Relaxed point defects in CaSr3Se4 (Cmmm)

Each is one defect in a periodic cell, named by the atoms that it adds and removes. Nearby atoms may have rearranged, and its site needn't be the most stable one. Unless it was free, the lattice is the bulk crystal's, which may come from another functional.

Se in place of one Sr atom (Ca6Se25Sr17, charge +2), relaxed in r2SCAN+rVV10:
48
Lattice="-4.3584 6.1628 8.7162 -4.3584 -6.1628 8.7162 8.7168 0 8.7162" pbc="T T T"
Ca -0.007 0 4.363
Sr -2.165 -3.075 6.511
Se -2.088 0.021 6.527
Se 2.091 -0.017 6.545
Sr -2.183 3.093 6.527
Ca 0.005 0.004 8.717
Sr 4.357 -0.005 8.728
Se -0.031 3.026 8.723
Se -4.32 3.149 8.732
Se -4.119 -3.132 8.928
Se -0.242 -3.033 8.951
Se -2.248 -5.806 10.893
Se -2.178 -3.104 10.894
Sr 2.189 -3.084 10.899
Se -2.105 -0.3 10.893
Se 2.091 -0.002 10.896
Se 6.632 0.005 10.892
Sr -2.175 3.025 10.894
Sr 2.199 3.082 10.891
Se -4.116 -3.132 12.84
Se -0.242 -3.033 12.851
Se 4.335 -3.132 13.106
Sr -4.363 0.007 13.07
Ca 0.003 0.006 13.072
Sr 4.363 0.008 13.06
Se -0.03 3.024 13.057
Se -4.32 3.147 13.063
Se 4.382 3.14 13.075
Sr 0.01 6.152 13.083
Se -6.594 -0.002 15.248
Se 2.104 -0.03 15.244
Sr -2.189 -3.084 15.275
Sr 2.185 -3.08 15.255
Se -2.116 0.006 15.253
Sr -2.168 3.075 15.26
Sr 2.183 3.082 15.252
Se 0.028 -3.028 17.396
Sr -4.343 -0.006 17.427
Ca -0.001 0.005 17.441
Sr 4.357 0.011 17.424
Se -0.018 3.026 17.428
Sr 2.175 -3.075 19.604
Se -2.119 0 19.615
Se 2.122 0.005 19.604
Sr 2.166 3.086 19.612
Ca 0.007 -0.001 21.777
Se -2.101 0.033 23.974
Ca -0.005 -0.001 26.139

Se in place of one Sr atom (Ca6Se25Sr17, charge -2), loosely relaxed in r2SCAN+rVV10:
48
Lattice="-4.3584 6.1628 8.7162 -4.3584 -6.1628 8.7162 8.7168 0 8.7162" pbc="T T T"
Ca -0.075 -0.003 0.238
Se 2.002 -0.003 2.3
Ca 0.013 -0.004 4.429
Se 2.156 -0.002 6.54
Sr -2.05 -3.223 6.639
Se -2.093 -0.005 6.559
Sr -2.054 3.214 6.637
Sr -4.29 -0.004 8.731
Ca 0.05 -0.004 8.744
Sr 4.341 -0.002 8.723
Se -4.349 -3.125 8.774
Se 0.055 -2.847 8.788
Se 0.052 2.838 8.787
Se -4.35 3.118 8.774
Sr -2.103 -3.136 10.891
Sr 2.176 -3.116 10.899
Se -2.048 -0.003 10.904
Sr -2.104 3.13 10.89
Sr 2.173 3.111 10.898
Se 2.19 -0.002 10.951
Se 6.544 -0.003 10.964
Sr -4.244 -0.002 13.002
Se -4.342 -3.137 13.065
Se 4.387 -3.128 13.113
Se 0.028 -3.04 13.115
Ca 0.076 -0.004 13.058
Sr 4.38 -0.004 13.147
Se 0.027 3.035 13.116
Se -4.341 3.131 13.065
Se 4.386 3.122 13.112
Se -1.856 -0.002 15.189
Sr 2.213 -3.096 15.281
Sr -2.223 -3.013 15.314
Se -7.238 -0.005 15.3
Se 2.164 -0.002 15.307
Sr -2.221 3.008 15.313
Sr 2.212 3.091 15.28
Se -4.869 -0.001 15.841
Se 0.029 -3.035 17.455
Ca -0.022 -0.004 17.454
Se 0.03 3.031 17.455
Se -2.088 -0.003 19.606
Se 2.139 -0.002 19.623
Sr 2.18 -3.079 19.655
Sr 2.181 3.074 19.655
Ca -0.107 -0.002 21.645
Sr -4.366 -0.002 21.727
Se -2.13 -0.003 24.001

Se in place of one Sr atom (Ca6Se25Sr17, charge -4), relaxed in r2SCAN+rVV10:
48
Lattice="-4.3584 6.1628 8.7162 -4.3584 -6.1628 8.7162 8.7168 0 8.7162" pbc="T T T"
Se 1.459 0.154 2.401
Ca -0.162 0.013 4.539
Se 2.168 -0.065 6.435
Se -2.249 -0.026 6.532
Sr -2.145 -3.127 6.552
Sr -2.144 3.149 6.57
Se 0.017 2.496 8.476
Sr 4.297 0.028 8.649
Se 0.014 -3.025 8.665
Ca 0.008 -0.196 8.684
Sr -4.327 0.037 8.741
Sr -1.986 3.379 10.707
Sr 1.985 3.393 10.681
Sr -2.154 -3.167 10.823
Sr 2.167 -3.159 10.82
Se -2.115 0 10.88
Se 2.111 0.002 10.864
Se 6.44 0.013 10.855
Se 0.011 -3.04 13.017
Ca 0.005 0.02 12.987
Sr 4.298 0.043 13.031
Se -4.354 3.137 13.049
Se -4.396 -3.06 13.071
Se 4.384 -3.047 13.09
Se 0.024 2.983 13.086
Se 4.358 3.139 13.052
Sr -4.296 0.03 13.157
Se -1.944 -0.023 15.135
Sr -2.211 -3.07 15.225
Sr 2.171 -3.069 15.195
Se 2.137 0.022 15.249
Sr -2.188 3.01 15.225
Sr 2.186 3.12 15.193
Se -6.605 0.027 15.269
Ca 4.347 -6.125 17.43
Se 4.318 -3.09 17.391
Se 0.015 -3.004 17.383
Ca 0.002 0.031 17.405
Se 0.036 3.064 17.385
Se 4.333 3.166 17.409
Se -4.387 -0.695 18.579
Sr 2.166 -3.066 19.608
Se 2.266 0.013 19.612
Sr 2.182 3.096 19.616
Se -1.495 0.157 19.797
Sr -4.365 -0.023 21.432
Ca 0.163 0.025 21.92
Se -2.133 0.028 23.946

Se in place of one Sr atom (Ca6Se25Sr17, charge -1, atomic moments summing to 0.6 μB), relaxed in r2SCAN+rVV10:
48
Lattice="-4.3584 6.1628 8.7162 -4.3584 -6.1628 8.7162 8.7168 0 8.7162" pbc="T T T"
Ca -0.038 0.011 0.165
Se 2.006 -0.009 2.278
Ca 0.009 -0.007 4.394
Se 2.142 0.014 6.542
Sr -2.137 -3.05 6.618
Se -2.116 0.03 6.55
Sr -2.101 3.129 6.581
Se -4.375 -3.117 8.75
Se 0.016 -2.901 8.736
Sr -4.336 0.013 8.74
Ca 0.025 -0.028 8.738
Sr 4.35 0.007 8.722
Se -4.352 3.143 8.747
Se 0.014 2.888 8.779
Sr -2.129 -3.14 10.868
Sr 2.155 -3.118 10.883
Se -2.092 0.004 10.913
Se 2.152 0.011 10.92
Se 6.561 0.001 10.943
Sr -2.156 3.13 10.914
Sr 2.172 3.132 10.907
Se -4.355 -3.155 13.042
Sr -4.304 -0.035 13.038
Ca 0.063 -0.003 13.021
Se 4.371 -3.13 13.114
Se 0.002 -3.025 13.099
Sr 4.353 0.003 13.112
Se 0.008 3.024 13.109
Se -4.363 3.09 13.116
Se 4.377 3.135 13.116
Se -1.894 0.022 15.238
Sr 2.179 -3.079 15.272
Sr -2.231 -3.045 15.281
Se 2.117 0.009 15.289
Se -6.867 0.053 15.316
Sr -2.201 3.077 15.316
Sr 2.188 3.097 15.279
Se -4.515 -0.366 16.034
Se -0.002 -3.024 17.447
Ca -0.006 0.005 17.514
Se 0.023 3.037 17.465
Sr 2.167 -3.08 19.635
Se 2.132 0.004 19.642
Se -2.048 0.005 19.661
Sr 2.181 3.086 19.656
Sr -4.366 0.001 21.72
Ca -0.068 0 21.731
Se -2.091 0.009 24.007

Se in place of one Sr atom (Ca6Se25Sr17, charge -3, atomic moments summing to 0.6 μB), relaxed in r2SCAN+rVV10:
48
Lattice="-4.3584 6.1628 8.7162 -4.3584 -6.1628 8.7162 8.7168 0 8.7162" pbc="T T T"
Se 1.542 0.06 2.309
Ca -0.144 -0.004 4.472
Sr -2.145 -3.136 6.53
Se -2.216 -0.018 6.51
Se 2.127 -0.03 6.467
Sr -2.158 3.123 6.521
Se -0.006 2.698 8.546
Se 0 -2.913 8.638
Ca -0.004 -0.077 8.678
Sr -4.317 0.018 8.731
Sr 4.296 0.013 8.677
Sr 2.013 3.317 10.746
Sr -2.11 -3.201 10.809
Sr 2.116 -3.202 10.801
Sr -2.013 3.318 10.761
Se -2.109 0.006 10.882
Se 2.1 0.006 10.868
Se 6.483 0.004 10.852
Se -4.372 -3.106 13.038
Se 4.366 -3.094 13.05
Se 0.01 -3.036 13.045
Ca 0 0.008 13.007
Sr 4.31 0.015 13.017
Se -4.345 3.125 13.034
Se 4.344 3.12 13.028
Sr -4.302 0.01 13.14
Se 0.013 3.001 13.092
Sr -2.214 -3.054 15.226
Sr 2.183 -3.075 15.204
Se -6.617 -0.002 15.246
Se -1.967 -0.019 15.152
Se 2.152 0.005 15.232
Sr -2.206 3.015 15.241
Sr 2.194 3.091 15.207
Ca 4.336 -6.147 17.377
Se 4.34 -3.112 17.39
Se 0.003 -3.024 17.385
Ca 0.037 0.009 17.362
Se 0.025 3.049 17.389
Se 4.357 3.146 17.399
Se -4.375 -0.292 18.782
Sr 2.169 -3.074 19.587
Se 2.239 0.004 19.594
Sr 2.192 3.083 19.595
Se -1.558 0.055 19.71
Sr -4.365 -0.003 21.671
Ca 0.146 0.005 21.874
Se -2.134 0.009 23.947

Se in place of one Ca atom (Ca5Se25Sr18, charge -2), relaxed in r2SCAN+rVV10:
48
Lattice="-4.3584 6.1628 8.7162 -4.3584 -6.1628 8.7162 8.7168 0 8.7162" pbc="T T T"
Se 2.046 0.008 2.712
Ca -0.212 0.001 4.453
Sr -2.274 -3.168 6.612
Se -2.17 0 6.598
Se 2.09 0.003 6.566
Sr -2.273 3.168 6.61
Se 0.023 -3.013 8.689
Ca -0.016 0.002 8.705
Sr 4.432 0.002 8.72
Se 0.024 3.017 8.687
Sr -2.279 -3.202 10.772
Se -2.09 0.004 10.835
Sr -2.281 3.217 10.766
Sr 2.159 -3.069 10.883
Se 2.096 0.002 10.868
Sr 2.16 3.072 10.881
Se 6.461 0.002 11.029
Sr -4.318 0.003 12.937
Se -0.035 -3.018 13.017
Ca -0.023 0.003 12.998
Se -0.036 3.023 13.014
Se -4.421 -3.121 13.081
Se 4.311 -3.136 13.07
Sr 4.292 0.001 13.122
Se -4.421 3.126 13.079
Se 4.31 3.138 13.069
Se -6.525 -0.001 14.932
Sr -2.2 -3.103 15.187
Se -2.077 0.003 15.16
Se 2.009 0.002 15.215
Sr -2.202 3.108 15.186
Sr 2.158 -3.114 15.259
Sr 2.157 3.116 15.258
Sr -4.231 0.002 17.323
Se -0.051 -3.021 17.408
Se 4.238 -2.951 17.419
Ca -0.001 0.002 17.407
Sr 4.274 -0.001 17.432
Se 4.238 2.949 17.415
Se -0.052 3.026 17.407
Se -7.082 0 17.677
Sr 2.155 -3.118 19.594
Se -2.124 0.002 19.577
Se 2.019 0.002 19.598
Sr 2.154 3.121 19.593
Ca -0.054 0.001 21.797
Sr -4.275 0.001 21.862
Se -2.148 0.002 23.928

Se in place of one Ca atom (Ca5Se25Sr18, charge -4), relaxed in r2SCAN+rVV10:
48
Lattice="-4.3584 6.1628 8.7162 -4.3584 -6.1628 8.7162 8.7168 0 8.7162" pbc="T T T"
Se 2.079 -0.016 2.139
Ca -0.009 0.015 4.39
Sr -2.2 -3.154 6.525
Sr -2.168 3.054 6.513
Se -2.03 -0.086 6.645
Se 2.135 0.004 6.58
Se -4.34 -3.128 8.698
Se 0.021 -3.053 8.707
Sr -4.343 -0.173 8.738
Ca 0.023 -0.022 8.737
Sr 4.611 -0.002 8.748
Se -4.081 2.634 8.694
Se 0.059 3.009 8.705
Sr -2.207 -3.15 10.838
Sr 2.189 -3.107 10.926
Se -2.03 -0.048 10.929
Se 2.117 -0.003 10.92
Sr -2.169 3.084 10.854
Sr 2.203 3.086 10.922
Se 6.391 0.232 11.581
Sr -0.157 6.154 12.917
Se 4.402 -3.06 13.031
Se -0.037 -2.962 13.043
Sr -4.333 0.025 12.999
Se -4.284 -3.1 13.087
Ca 0.007 0.014 13.096
Se 0.024 3.011 13.088
Se -4.31 3.144 13.073
Se 4.336 3.228 13.088
Sr 4.193 0.051 13.299
Se -6.486 -0.027 15.082
Se -2.117 0 15.234
Sr -2.133 -3.081 15.256
Sr 2.219 -3.123 15.253
Se 2.006 0.039 15.342
Sr -2.148 3.085 15.25
Sr 2.328 3.398 15.437
Se 0.017 -3.017 17.444
Sr -4.473 -0.022 17.375
Ca -0.009 0.033 17.45
Se -0.086 2.981 17.447
Se 3.031 5.422 17.45
Sr 2.338 3.379 19.449
Se -2.154 -0.02 19.45
Sr 2.225 -3.111 19.61
Se 2.107 0.047 19.582
Ca 0.022 0.063 21.735
Se -2.287 0.224 23.306

Se in place of one Ca atom (Ca5Se25Sr18, charge -3, atomic moments summing to 0.6 μB), relaxed in r2SCAN+rVV10:
48
Lattice="-4.3584 6.1628 8.7162 -4.3584 -6.1628 8.7162 8.7168 0 8.7162" pbc="T T T"
Se 2.094 -0.021 2.172
Ca 0.029 0 4.399
Sr -2.188 -3.136 6.518
Sr -2.166 3.084 6.523
Se -2.039 -0.04 6.617
Se 2.126 -0.004 6.574
Se -4.295 -3.038 8.703
Se 0.025 -3.042 8.706
Se 7.267 -0.332 8.713
Sr -4.32 -0.084 8.729
Ca 0.004 -0.017 8.736
Se -4.167 2.798 8.705
Se 0.049 3.013 8.713
Sr 4.405 0.004 8.76
Sr -2.187 -3.142 10.853
Sr 2.187 -3.111 10.924
Se -2.03 -0.032 10.927
Se 2.102 -0.006 10.934
Sr -2.162 3.09 10.871
Sr 2.198 3.093 10.935
Se 6.441 0.086 11.501
Sr -0.119 6.156 12.939
Se 4.397 -3.102 13.031
Sr -4.338 0.012 12.999
Se -4.304 -3.123 13.074
Se -0.001 -2.999 13.075
Ca 0.01 0.002 13.114
Se 0.031 3.006 13.106
Se -4.321 3.137 13.059
Se 4.368 3.163 13.078
Sr 4.222 0.018 13.278
Se -6.494 -0.018 15.09
Sr -2.149 -3.078 15.249
Se -2.118 -0.007 15.241
Sr -2.162 3.068 15.242
Sr 2.246 -3.198 15.304
Se 2.031 0.014 15.33
Sr 2.302 3.339 15.422
Se -0.006 -3.03 17.441
Sr -4.47 -0.013 17.388
Ca -0.002 0.012 17.439
Se -0.06 2.998 17.439
Sr 2.308 3.334 19.443
Se -2.135 -0.014 19.476
Sr 2.244 -3.181 19.559
Se 2.121 0.021 19.558
Ca 0.082 0.027 21.699
Se -2.202 0.08 23.356

Sr in place of one Se atom (Ca6Se23Sr19, charge +2), relaxed in r2SCAN+rVV10:
48
Lattice="-4.3584 6.1628 8.7162 -4.3584 -6.1628 8.7162 8.7168 0 8.7162" pbc="T T T"
Sr 0.755 -0.624 2.157
Ca -0.189 0.173 5.029
Sr -2.149 -3.048 6.527
Se 2.141 0.009 6.611
Sr -2.177 3.156 6.571
Se -2.262 0.045 6.77
Se -4.345 -3.208 8.719
Se 0.037 -3.035 8.673
Sr 4.365 0.016 8.738
Se 0.061 3.001 8.68
Ca 0.073 -0.053 8.817
Se -4.29 3.363 8.815
Sr -2.091 -3.136 10.872
Sr 2.201 -3.087 10.885
Se -2.098 -0.151 10.912
Se 2.135 0.001 10.933
Se 6.607 0.03 10.948
Sr -1.913 2.719 10.887
Sr 2.235 3.09 10.897
Se 0.02 -3.036 13.049
Se -4.257 3.356 12.982
Se -4.326 -3.185 13.077
Se 4.366 -3.124 13.105
Sr -4.313 -0.019 13.054
Ca 0.055 -0.041 13.121
Sr 4.331 0.02 13.118
Se 0.056 2.997 13.084
Se 4.382 3.154 13.115
Se -6.555 0.051 15.141
Sr 2.14 -3.032 15.223
Se -2.095 0.014 15.222
Sr -2.105 -3.065 15.254
Se 2.128 0.023 15.298
Sr -2.117 3.093 15.25
Sr 2.181 3.082 15.259
Se 0.04 -3.017 17.444
Sr -4.301 0.002 17.399
Ca 0.003 0.012 17.423
Se 0.031 3.047 17.433
Sr 4.276 -0.034 17.521
Sr 2.18 -3.075 19.635
Se -2.096 0.001 19.561
Se 2.123 0.016 19.635
Sr 2.112 3.071 19.633
Sr -4.417 -0.006 21.672
Ca -0.02 0.007 21.654
Se -2.276 0.015 23.764
Ca -0.176 0.167 25.443

Sr in place of one Se atom (Ca6Se23Sr19, charge +4), loosely relaxed in r2SCAN+rVV10:
48
Lattice="-4.3584 6.1628 8.7162 -4.3584 -6.1628 8.7162 8.7168 0 8.7162" pbc="T T T"
Sr 0.387 -0.065 2.097
Ca -0.238 0.033 5.192
Sr -2.117 -3.082 6.528
Sr -2.145 3.097 6.55
Se 2.167 0.003 6.621
Se -2.324 0.006 6.873
Se 0.05 -3.074 8.679
Se 0.046 3.065 8.682
Ca 0.105 -0.008 8.845
Sr 4.36 -0.005 8.777
Se -4.234 -3.567 8.87
Se -4.231 3.612 8.869
Sr 2.228 -3.086 10.904
Sr -1.989 -2.9 10.867
Se -2.088 -0.022 10.864
Sr -1.996 2.851 10.863
Sr 2.227 3.075 10.904
Se 2.119 -0.006 10.952
Se 6.338 -0.002 11.114
Se -4.209 -3.456 12.931
Se -4.194 3.525 12.908
Se 0.026 -3.077 13.048
Sr -4.246 -0.042 12.97
Se 0.028 3.056 13.047
Ca 0.091 -0.007 13.097
Sr -0.002 6.152 13.066
Se 4.368 -3.195 13.173
Sr 4.239 -0.005 13.225
Se 4.362 3.178 13.17
Se -6.358 0.007 15.04
Se -2.031 0 15.121
Sr -2.095 3.094 15.24
Sr -2.09 -3.094 15.251
Sr 2.137 -3.083 15.27
Sr 2.15 3.069 15.282
Se 2.092 -0.008 15.362
Sr -4.121 -0.002 17.196
Ca -0.006 -0.005 17.431
Se 0.031 -3.022 17.456
Sr 4.225 -0.079 17.547
Se 0.029 3.013 17.453
Se -2.204 -0.005 19.549
Se 2.125 -0.007 19.645
Sr 2.105 -3.112 19.67
Sr 2.11 3.087 19.664
Ca -0.058 -0.011 21.564
Se -2.322 -0.008 23.783
Ca -0.018 0.03 25.084

Sr in place of one Se atom (Ca6Se23Sr19, charge +3, atomic moments summing to 0.2 μB), loosely relaxed in r2SCAN+rVV10:
48
Lattice="-4.3584 6.1628 8.7162 -4.3584 -6.1628 8.7162 8.7168 0 8.7162" pbc="T T T"
Sr 0.706 -0.636 2.182
Ca -0.256 0.174 5.058
Sr -2.152 -3.044 6.534
Se 2.134 0.014 6.555
Sr -2.176 3.156 6.569
Se -2.289 0.047 6.806
Se 0.034 -3.05 8.679
Sr 4.35 0.018 8.735
Se 0.05 3.031 8.688
Se -4.321 -3.257 8.752
Ca 0.078 -0.054 8.81
Se -4.26 3.427 8.84
Sr -2.081 -3.105 10.874
Sr 2.214 -3.08 10.885
Se -2.099 -0.161 10.91
Se 2.131 0.005 10.924
Sr -1.918 2.683 10.877
Sr 2.245 3.091 10.893
Se 6.608 0.026 10.958
Se 0.019 -3.054 13.042
Se -4.231 3.404 12.962
Se -4.301 -3.231 13.051
Se 4.37 -3.13 13.116
Sr -4.315 -0.039 13.058
Ca 0.068 -0.041 13.112
Sr 4.316 0.02 13.127
Se 0.043 3.03 13.063
Se 4.383 3.158 13.121
Sr 2.145 -3.03 15.225
Se -2.072 0.018 15.193
Se -6.537 0.051 15.182
Sr -2.112 3.096 15.248
Sr -2.102 -3.063 15.254
Se 2.122 0.024 15.304
Sr 2.18 3.08 15.252
Sr -4.218 0.006 17.334
Se 0.045 -3.017 17.439
Ca 0.006 0.011 17.424
Se 0.035 3.05 17.425
Sr 4.254 -0.057 17.531
Sr 2.17 -3.081 19.639
Se -2.114 0.005 19.561
Sr 2.091 3.063 19.636
Se 2.119 0.013 19.651
Sr -4.378 0.001 21.689
Ca -0.025 0.006 21.658
Se -2.289 0.014 23.761
Ca -0.2 0.163 25.42

Ca in place of one Se atom (Ca7Se23Sr18, charge +2), relaxed in r2SCAN+rVV10:
48
Lattice="-4.3584 6.1628 8.7162 -4.3584 -6.1628 8.7162 8.7168 0 8.7162" pbc="T T T"
Ca -0.153 -0.258 4.929
Sr -2.151 3.012 6.514
Sr -2.177 -3.184 6.577
Se 2.143 -0.021 6.603
Se -2.219 -0.074 6.724
Se 0.066 -3.004 8.687
Sr 4.375 -0.029 8.739
Se 0.014 3.05 8.681
Se -4.279 -3.355 8.831
Ca 0.068 0.066 8.791
Ca -3.694 -5.251 10.898
Sr 2.246 -3.094 10.9
Sr -1.87 -2.671 10.892
Se 2.143 -0.004 10.924
Se 6.729 -0.036 10.947
Se -2.097 0.196 10.905
Sr 2.184 3.083 10.88
Sr -2.161 3.226 10.87
Sr -0.073 -6.149 12.975
Se -4.251 -3.335 12.975
Se -0.003 3.05 13.038
Se 4.396 -3.16 13.106
Se 0.065 -3.001 13.097
Sr -4.313 -0.014 13.058
Sr 4.347 -0.033 13.111
Ca 0.05 0.053 13.117
Se -4.343 3.09 13.112
Se 4.361 3.105 13.089
Se -6.569 -0.08 15.154
Se -2.095 -0.026 15.235
Sr 2.137 3.019 15.209
Sr -2.129 -3.098 15.256
Sr 2.202 -3.097 15.262
Se 2.126 -0.038 15.285
Sr -2.109 3.047 15.262
Ca 4.218 5.918 16.84
Se 0.029 -3.064 17.427
Sr -4.33 0.004 17.401
Ca -0.001 -0.021 17.425
Se 0.049 3.012 17.448
Se 4.355 3.107 17.392
Sr 4.3 0.001 17.498
Sr 2.092 -3.059 19.631
Se -2.117 -0.006 19.572
Se 2.118 -0.027 19.627
Sr 2.206 3.05 19.628
Ca -0.023 -0.018 21.681
Se -2.243 -0.025 23.805

Ca in place of one Se atom (Ca7Se23Sr18, charge +4), loosely relaxed in r2SCAN+rVV10:
48
Lattice="-4.3584 6.1628 8.7162 -4.3584 -6.1628 8.7162 8.7168 0 8.7162" pbc="T T T"
Ca 0.339 0.679 2.189
Ca -0.209 -0.178 5.135
Sr -2.123 3.027 6.519
Sr -2.151 -3.159 6.556
Se 2.181 -0.018 6.583
Se -2.282 -0.061 6.833
Se 0.064 -3.065 8.682
Se 0.045 3.074 8.676
Ca 0.107 0.035 8.83
Sr 4.375 -0.012 8.751
Se -4.267 3.311 8.791
Se -4.201 -3.568 8.878
Sr 2.261 -3.086 10.893
Sr -1.918 -2.737 10.865
Se 2.147 -0.001 10.927
Se -2.08 0.097 10.886
Sr -2.047 2.989 10.865
Sr 2.229 3.082 10.885
Se 6.501 -0.014 11.007
Se -4.181 -3.525 12.917
Sr -4.272 0.061 13.009
Se 0.026 3.083 13.028
Se -4.244 3.284 13.002
Se 4.397 -3.167 13.135
Se 0.054 -3.061 13.052
Ca 0.107 0.023 13.087
Se 4.379 3.151 13.132
Sr 4.304 -0.017 13.166
Se -6.437 -0.065 15.117
Se -2.017 -0.022 15.126
Sr -2.085 -3.101 15.242
Sr 2.158 3.045 15.234
Sr 2.197 -3.081 15.26
Se 2.126 -0.018 15.319
Sr -2.069 3.064 15.253
Sr -4.106 -0.007 17.204
Se 0.045 -3.032 17.421
Ca 0.019 -0.002 17.418
Se 0.061 3.013 17.441
Sr 4.257 0.098 17.528
Sr 2.068 -3.036 19.638
Se -2.164 -0.002 19.553
Se 2.134 0.001 19.645
Sr 2.167 3.103 19.644
Ca -0.022 0.004 21.633
Sr -4.302 0.007 21.785
Se -2.247 -0.007 23.793
Ca -0.072 -0.171 25.32

Ca in place of one Se atom (Ca7Se23Sr18, charge +3, atomic moments summing to 0.2 μB), relaxed in r2SCAN+rVV10:
48
Lattice="-4.3584 6.1628 8.7162 -4.3584 -6.1628 8.7162 8.7168 0 8.7162" pbc="T T T"
Ca -0.203 -0.254 4.969
Sr -2.158 3.013 6.525
Sr -2.173 -3.184 6.571
Se 2.138 -0.023 6.56
Se -2.242 -0.074 6.753
Se 0.061 -3.034 8.69
Sr 4.359 -0.03 8.733
Se -4.344 3.142 8.706
Se 0.014 3.062 8.686
Se -4.259 -3.385 8.844
Ca 0.074 0.063 8.79
Ca -3.798 -5.192 10.915
Sr 2.255 -3.097 10.897
Sr -1.868 -2.651 10.882
Se 2.14 -0.009 10.917
Se 6.729 -0.041 10.937
Se -2.093 0.188 10.906
Sr 2.195 3.077 10.881
Sr -2.145 3.155 10.872
Se -4.238 -3.358 12.97
Se -0.002 3.066 13.029
Se 4.396 -3.162 13.114
Se 0.055 -3.031 13.078
Sr -4.32 0.003 13.059
Sr 4.333 -0.034 13.118
Ca 0.068 0.051 13.108
Se -4.321 3.128 13.088
Se 4.36 3.109 13.103
Se -6.557 -0.08 15.196
Se -2.068 -0.03 15.2
Sr 2.138 3.014 15.215
Sr -2.118 -3.103 15.255
Sr 2.197 -3.094 15.255
Se 2.126 -0.039 15.289
Sr -2.1 3.047 15.259
Ca 4.187 5.924 16.825
Sr -4.231 -0.003 17.324
Se 0.029 -3.063 17.42
Ca 0.007 -0.018 17.422
Se 0.05 3.012 17.444
Sr 4.28 0.016 17.508
Sr 2.055 -3.039 19.631
Se -2.132 -0.01 19.571
Se 2.114 -0.023 19.64
Sr 2.191 3.048 19.632
Sr -4.369 0.007 21.73
Ca -0.023 -0.014 21.687
Se -2.245 -0.026 23.806

Ca in place of one Se atom (Ca7Se23Sr18, charge +1, atomic moments summing to 0.3 μB), relaxed in r2SCAN+rVV10:
48
Lattice="-4.3584 6.1628 8.7162 -4.3584 -6.1628 8.7162 8.7168 0 8.7162" pbc="T T T"
Sr 4.234 0.012 4.271
Ca -0.09 -0.305 4.906
Sr -2.142 2.997 6.508
Sr -2.18 -3.213 6.611
Se -2.207 -0.086 6.703
Se 2.156 -0.009 6.665
Se 0.104 -2.939 8.671
Sr 4.396 -0.027 8.74
Se -0.004 3.068 8.697
Se -4.317 -3.306 8.827
Ca 0.059 0.083 8.793
Sr -1.875 -2.687 10.849
Ca -3.627 -5.269 10.914
Sr 2.242 -3.097 10.899
Se 2.15 -0.003 10.934
Se 6.736 -0.041 10.922
Se -2.089 0.193 10.9
Sr 2.174 3.085 10.877
Sr -2.219 3.263 10.916
Se -4.244 -3.317 12.978
Se -0.001 3.044 13.039
Se 4.396 -3.156 13.104
Se 0.046 -2.993 13.088
Sr -4.307 -0.042 13.051
Sr 4.369 -0.034 13.105
Ca 0.042 0.052 13.109
Se 4.363 3.098 13.079
Se -4.387 3.01 13.156
Se -6.587 -0.11 15.092
Se -2.093 -0.023 15.24
Sr 2.144 3.028 15.204
Sr -2.142 -3.092 15.267
Sr 2.198 -3.108 15.26
Se 2.128 -0.038 15.28
Sr -2.112 3.051 15.255
Ca 4.256 5.945 16.874
Se 0.026 -3.057 17.431
Ca -0.009 -0.021 17.424
Sr -4.391 0.052 17.387
Se 0.055 3.009 17.448
Se 4.352 3.107 17.382
Sr 4.319 -0.006 17.5
Sr 2.111 -3.067 19.628
Se -2.127 -0.006 19.57
Se 2.112 -0.03 19.613
Sr 2.22 3.046 19.634
Ca -0.032 -0.017 21.684
Se -2.224 -0.027 23.809

One Se vacancy (Ca12Se47Sr36, charge +2), relaxed in r2SCAN+rVV10:
95
Lattice="8.7168 -12.3256 0 8.7168 12.3256 0 8.7168 0 13.0743" pbc="T T T"
Se 8.751 -9.366 0.033
Se 4.344 -3.079 0.028
Se 13.086 -3.124 0
Sr 13.057 0 -0.001
Se 4.344 3.079 0.028
Se 13.086 3.124 0
Se 8.752 9.366 0.033
Sr 10.911 -9.051 2.179
Se 6.469 -6.165 2.181
Se 10.975 -6.117 2.18
Sr 6.556 -3.087 2.179
Sr 10.899 -3.06 2.18
Sr 15.253 -3.082 2.18
Se 6.565 0 2.179
Se 10.823 0 2.18
Se 15.417 0 2.18
Sr 6.555 3.087 2.179
Sr 10.899 3.06 2.18
Sr 15.253 3.082 2.18
Se 10.975 6.117 2.18
Se 6.469 6.166 2.181
Sr 10.911 9.051 2.179
Se 13.06 -9.248 4.33
Se 17.469 -2.959 4.326
Se 17.469 2.959 4.326
Se 13.06 9.248 4.33
Sr 8.711 -6.149 4.368
Ca 13.09 -6.141 4.367
Se 13.086 -3.124 4.359
Se 8.718 -3.02 4.362
Ca 8.747 0 4.369
Sr 13.056 0 4.362
Se 8.718 3.02 4.362
Se 13.086 3.124 4.359
Sr 8.711 6.149 4.368
Ca 13.09 6.141 4.367
Sr 4.557 0 4.523
Ca 17.222 0 4.573
Se 19.54 0 6.438
Sr 10.903 -9.236 6.536
Se 10.977 -6.167 6.523
Se 15.184 -6.163 6.534
Sr 10.902 -3.085 6.541
Sr 15.248 -3.097 6.548
Sr 10.902 3.085 6.541
Sr 15.248 3.097 6.548
Se 10.977 6.167 6.523
Se 15.184 6.163 6.534
Sr 10.903 9.236 6.536
Sr 15.272 -9.229 6.551
Se 6.665 0 6.587
Se 10.826 0 6.55
Se 15.264 0 6.603
Sr 15.272 9.229 6.551
Se 13.078 -9.193 8.706
Ca 13.071 -6.162 8.719
Sr 17.451 -6.162 8.717
Se 13.079 -3.131 8.727
Se 8.726 -3.021 8.73
Se 17.443 -3.02 8.703
Ca 8.741 0 8.721
Sr 13.042 0 8.73
Ca 17.46 0 8.712
Sr 21.758 0 8.703
Se 8.726 3.021 8.73
Se 17.443 3.02 8.703
Se 13.078 3.131 8.727
Ca 13.071 6.162 8.719
Sr 17.451 6.162 8.717
Se 13.078 9.193 8.707
Se 15.384 0 10.844
Se 23.98 0 10.83
Sr 15.248 -9.228 10.885
Se 15.185 -6.162 10.9
Se 19.694 -6.166 10.911
Sr 10.903 -3.089 10.897
Sr 15.273 -3.096 10.882
Sr 19.618 -3.085 10.892
Se 19.543 0 10.883
Sr 10.903 3.089 10.897
Sr 15.272 3.096 10.882
Sr 19.618 3.085 10.892
Se 15.185 6.162 10.9
Se 19.694 6.167 10.911
Sr 15.248 9.228 10.885
Se 10.824 0 10.995
Sr 13.275 0 12.91
Ca 25.938 0 12.86
Ca 13.092 -6.185 13.067
Sr 17.428 -6.148 13.066
Se 17.435 -3.02 13.072
Ca 17.465 0 13.065
Se 17.435 3.02 13.072
Sr 17.428 6.148 13.066
Ca 13.092 6.185 13.067
